Relaxed point defects in ZnV2O6 (C2/m)

Each is one defect in a periodic cell, named by the atoms that it adds and removes. Nearby atoms may have rearranged, and its site needn't be the most stable one. Unless it was free, the lattice is the bulk crystal's, which may come from another functional.

One V vacancy (O72V23Zn12, net moment 1 μB), relaxed in r2SCAN+U:
107
Lattice="0 -10.4577 0 6.9906 15.6865 -6.1473 4.5321 0 12.4176" pbc="T T T"
O 5.929 5.21 -4.586
O 5.99 8.703 -4.45
O 6.018 12.186 -4.429
O 4.153 -0.025 -3.479
O 4.177 3.517 -3.504
O 4.2 6.926 -3.506
O 7.399 10.44 -2.589
O 7.523 13.932 -2.574
O 7.399 6.931 -2.544
V 2.626 -3.536 -2.104
V 2.643 -0.028 -2.076
V 2.624 3.521 -2.107
V 7.249 12.336 -2.071
V 7.2 8.773 -1.989
O 5.581 1.788 -1.697
O 6.98 5.882 -1.634
O 5.581 8.666 -1.583
O 7.869 5.617 -0.768
O 3.533 -3.666 -0.695
O 3.504 3.719 -0.718
O 3.451 -0.087 -0.625
O 8.071 8.743 -0.567
O 8.097 12.175 -0.604
Zn 0.034 -7.015 0.03
Zn 0.013 -3.498 0.031
Zn 0.084 -0.025 0.003
Zn 4.681 1.556 -0.041
Zn 4.596 -1.86 0.105
Zn 9.183 10.474 0.082
Zn 4.491 5.227 0.25
O 1.154 -8.764 0.7
O 1.181 -5.282 0.73
O 1.159 -1.742 0.75
O 5.819 -0.059 0.705
O 5.822 3.708 0.689
O 5.755 6.85 0.765
O 3.683 1.886 1.565
O 8.282 3.512 1.674
O 8.269 6.98 1.68
O 3.64 -1.889 1.791
O 8.278 10.448 1.81
O 3.594 -5.296 1.961
V 2.101 1.689 2.085
V 6.663 3.544 2.108
V 1.927 -5.283 2.217
V 1.993 -1.723 2.195
V 6.639 -0.012 2.151
V 6.679 6.95 2.166
O 2.045 0.027 2.579
O 6.409 1.765 2.624
O 1.683 -7.067 2.749
O 1.759 -3.54 2.716
O 6.428 8.69 2.707
O 6.513 5.242 2.771
O 5.112 0.004 3.521
O 5.115 3.498 3.519
O 5.043 -3.502 3.57
O 9.726 5.225 3.571
O 9.73 8.724 3.573
O 9.739 12.186 3.557
V 4.852 -1.753 4.091
V 4.927 1.759 4.078
V 9.531 3.474 4.134
V 4.808 5.221 4.106
V 9.522 6.976 4.14
V 9.516 10.457 4.155
O 3.293 1.774 4.444
O 3.234 -1.692 4.54
O 7.905 3.45 4.519
O 7.88 6.99 4.488
O 3.212 -5.287 4.574
O 7.892 10.468 4.566
O 5.72 -1.764 5.506
O 5.752 1.77 5.521
O 5.696 5.218 5.519
O 10.346 6.992 5.571
O 10.371 10.465 5.576
O 10.379 13.905 5.557
Zn 2.364 -8.555 6.175
Zn 2.304 -1.995 6.199
Zn 6.916 0.008 6.247
Zn 6.877 3.495 6.196
Zn 6.86 6.953 6.171
O 7.999 5.225 6.814
O 3.468 -6.957 6.911
O 3.47 -3.562 6.887
O 3.378 0.064 6.863
O 8.055 8.701 6.925
O 8.079 1.73 6.981
O 5.927 -3.462 7.918
O 5.868 0.001 7.881
O 5.935 3.444 7.933
V 8.869 5.219 8.234
V 4.317 -6.97 8.344
V 4.31 -3.503 8.326
V 4.24 0.008 8.276
V 8.931 1.74 8.405
V 8.899 8.689 8.352
O 4.05 -1.748 8.839
O 4.07 -8.714 8.896
O 4.141 -5.234 8.923
O 7.27 5.234 9.648
O 7.386 -1.788 9.777
O 7.415 1.743 9.843
O 5.54 -6.989 10.742
O 5.545 -0.027 10.703
O 5.554 -3.483 10.767
